Relaxed structures: P-3m1 SnS2(0001) on Pnma SrV2O6(001)

6 cells of SnS2(0001) on 2 of SrV2O6(001), with [11-20] along [010]; the film is strained by +1.5% and −0.5% in the plane and −0.1% along its normal. The learned potential PET-MAD placed the film on the substrate, for up to three pairs of terminations. DFT then relaxed up to 6 Å on each side of the interface, with the rest of the substrate held and the rest of the film rigid, and the same atoms of each slab alone.

The interface (72 O, 48 S, 24 Sn, 12 Sr and 24 V atoms), relaxed in r2SCAN+rVV10:
180
Lattice="3.6458 0 0 0 19.3261 0 0 0 56" pbc="T T F"
O 0.914 5.756 7.5
O 0.914 15.419 7.5
O 2.735 7.846 7.899
O 2.735 17.509 7.899
V 0.914 7.253 8.209
O 0.912 9.375 8.232
V 0.914 16.916 8.209
O 0.912 19.038 8.232
O 2.737 1.723 8.267
O 2.737 11.386 8.267
V 2.74 0.059 8.65
V 2.74 9.722 8.65
Sr 0.911 3.503 8.69
Sr 0.911 13.166 8.69
O 0.914 6.96 9.798
O 0.914 16.623 9.798
O 2.736 4.526 10.155
O 2.736 14.189 10.155
O 2.739 9.489 10.283
O 2.739 19.152 10.283
O 0.914 2.119 10.701
O 0.914 11.782 10.701
V 2.733 4.864 11.772
Sr 0.913 8.419 11.806
V 2.733 14.527 11.772
Sr 0.913 18.082 11.806
O 2.736 6.506 12.008
O 2.736 16.169 12.008
O 0.912 4.525 12.238
O 0.912 14.188 12.238
V 0.91 2.475 12.27
V 0.91 12.138 12.27
O 2.735 2.96 12.556
O 2.735 12.623 12.556
O 0.911 0.998 13.078
O 0.911 10.661 13.078
O 2.734 8.665 13.636
O 2.734 18.328 13.636
O 0.911 6.711 14.182
O 0.911 16.374 14.182
O 2.734 5.145 14.473
V 2.734 7.193 14.471
O 2.734 14.808 14.473
V 2.734 16.856 14.471
O 0.911 3.147 14.684
O 0.911 12.811 14.684
Sr 2.734 1.269 14.875
V 0.911 4.801 14.939
Sr 2.734 10.932 14.875
V 0.911 14.464 14.939
O 2.734 7.565 16.047
O 2.734 17.228 16.047
O 0.911 0.264 16.418
O 0.911 9.927 16.418
O 0.911 5.096 16.563
O 0.911 14.759 16.563
O 2.734 2.733 16.935
O 2.734 12.396 16.935
V 0.911 9.632 18.043
V 0.911 19.295 18.043
Sr 2.734 6.101 18.107
Sr 2.734 15.764 18.107
O 0.911 7.979 18.297
O 0.911 17.642 18.297
O 2.734 0.314 18.509
V 2.734 2.361 18.511
O 2.734 9.977 18.509
V 2.734 12.024 18.511
O 0.911 1.88 18.8
O 0.911 11.543 18.8
O 2.734 3.834 19.346
O 2.734 13.497 19.346
O 0.911 5.829 19.904
O 0.911 15.492 19.904
O 2.735 7.783 20.448
O 2.735 17.441 20.456
V 0.912 7.3 20.731
V 0.912 16.957 20.742
O 0.912 9.345 20.765
O 0.912 18.998 20.768
O 2.735 1.653 20.965
O 2.735 11.328 20.986
Sr 0.911 3.58 21.133
V 2.735 0.017 21.241
V 2.735 9.688 21.243
Sr 0.913 13.258 21.174
O 0.912 6.932 22.298
O 0.913 16.584 22.308
O 2.734 4.678 22.593
O 2.737 14.3 22.731
O 2.735 9.354 22.86
O 2.736 19.018 22.863
O 0.911 2.054 23.085
O 0.916 11.818 23.161
V 2.734 4.861 24.228
Sr 0.911 8.266 24.353
V 2.738 14.527 24.361
Sr 0.915 17.963 24.357
O 0.911 4.494 24.637
V 0.912 2.408 24.657
O 2.734 6.499 24.678
O 2.738 16.196 24.71
V 0.916 12.039 24.757
O 0.916 14.172 24.801
O 2.734 2.998 24.954
O 2.74 12.619 25.087
O 0.913 0.952 25.45
O 0.916 10.505 25.396
S 0.956 5.348 27.816
S 2.778 8.599 27.753
S 2.778 2.141 27.895
S 0.955 11.915 27.943
S 2.776 15.013 27.92
S 0.955 18.208 27.851
Sn 2.778 6.442 29.244
Sn 0.954 9.693 29.23
Sn 2.779 0.006 29.311
Sn 0.957 3.213 29.344
Sn 2.777 12.91 29.433
Sn 0.954 16.102 29.351
S 0.955 7.544 30.68
S 0.955 1.05 30.784
S 2.78 4.331 30.767
S 2.777 10.681 30.751
S 2.776 17.21 30.785
S 0.954 14 30.879
S 2.778 2.16 33.797
S 0.955 5.381 33.797
S 2.778 8.602 33.797
S 0.955 11.823 33.797
S 2.778 15.044 33.797
S 0.955 18.265 33.797
Sn 2.776 0.008 35.257
Sn 0.953 3.229 35.257
Sn 2.776 6.45 35.257
Sn 0.953 9.671 35.257
Sn 2.776 12.892 35.257
Sn 0.953 16.113 35.257
S 0.952 1.08 36.714
S 2.775 4.301 36.714
S 0.952 7.522 36.714
S 2.775 10.743 36.714
S 0.952 13.964 36.714
S 2.775 17.185 36.714
S 2.778 2.16 39.721
S 0.955 5.381 39.721
S 2.778 8.602 39.721
S 0.955 11.823 39.721
S 2.778 15.044 39.721
S 0.955 18.265 39.721
Sn 2.776 0.008 41.181
Sn 0.953 3.229 41.181
Sn 2.776 6.45 41.181
Sn 0.953 9.671 41.181
Sn 2.776 12.892 41.181
Sn 0.953 16.113 41.181
S 0.952 1.08 42.638
S 2.775 4.301 42.638
S 0.952 7.522 42.638
S 2.775 10.743 42.638
S 0.952 13.964 42.638
S 2.775 17.185 42.638
S 2.774 2.168 45.635
S 0.952 5.389 45.635
S 2.774 8.61 45.635
S 0.952 11.831 45.635
S 2.774 15.052 45.635
S 0.952 18.273 45.635
Sn 2.775 0.017 47.093
Sn 0.952 3.238 47.093
Sn 2.775 6.459 47.093
Sn 0.952 9.681 47.093
Sn 2.775 12.902 47.093
Sn 0.952 16.122 47.093
S 0.951 1.091 48.55
S 2.774 4.312 48.55
S 0.951 7.533 48.55
S 2.774 10.754 48.55
S 0.951 13.975 48.55
S 2.774 17.196 48.55

The strained slab of P-3m1 SnS2(0001) alone (48 S and 24 Sn atoms), relaxed in r2SCAN+rVV10:
72
Lattice="3.6458 0 0 0 19.3261 0 0 0 34.56" pbc="T T F"
S 2.784 8.589 6.949
S 0.961 11.808 6.95
S 2.785 2.148 6.95
S 0.96 5.368 6.95
S 2.785 15.031 6.95
S 0.962 18.253 6.951
Sn 2.786 0.001 8.407
Sn 0.963 3.221 8.406
Sn 2.785 6.442 8.407
Sn 0.962 9.662 8.407
Sn 2.785 12.883 8.406
Sn 0.963 16.104 8.406
S 0.962 1.072 9.864
S 2.785 4.29 9.864
S 0.961 7.512 9.865
S 2.784 10.734 9.865
S 0.962 13.953 9.864
S 2.785 17.175 9.866
S 2.784 2.157 12.858
S 0.962 5.378 12.858
S 2.784 8.599 12.858
S 0.962 11.82 12.858
S 2.784 15.041 12.858
S 0.962 18.262 12.858
Sn 2.783 0.005 14.318
Sn 0.96 3.226 14.318
Sn 2.783 6.447 14.318
Sn 0.96 9.668 14.318
Sn 2.783 12.889 14.318
Sn 0.96 16.11 14.318
S 0.959 1.077 15.775
S 2.782 4.298 15.775
S 0.959 7.519 15.775
S 2.782 10.74 15.775
S 0.959 13.961 15.775
S 2.782 17.182 15.775
S 2.784 2.157 18.782
S 0.962 5.378 18.782
S 2.784 8.599 18.782
S 0.962 11.82 18.782
S 2.784 15.041 18.782
S 0.962 18.262 18.782
Sn 2.783 0.005 20.242
Sn 0.96 3.226 20.242
Sn 2.783 6.447 20.242
Sn 0.96 9.668 20.242
Sn 2.783 12.889 20.242
Sn 0.96 16.11 20.242
S 0.959 1.077 21.699
S 2.782 4.298 21.699
S 0.959 7.519 21.699
S 2.782 10.74 21.699
S 0.959 13.961 21.699
S 2.782 17.182 21.699
S 2.781 2.165 24.696
S 0.958 5.386 24.696
S 2.781 8.607 24.696
S 0.958 11.828 24.696
S 2.781 15.049 24.696
S 0.958 18.27 24.696
Sn 2.782 0.014 26.154
Sn 0.959 3.235 26.154
Sn 2.782 6.456 26.154
Sn 0.959 9.677 26.154
Sn 2.782 12.898 26.154
Sn 0.959 16.119 26.154
S 0.958 1.088 27.611
S 2.78 4.309 27.611
S 0.958 7.53 27.611
S 2.78 10.751 27.611
S 0.958 13.972 27.611
S 2.78 17.193 27.611
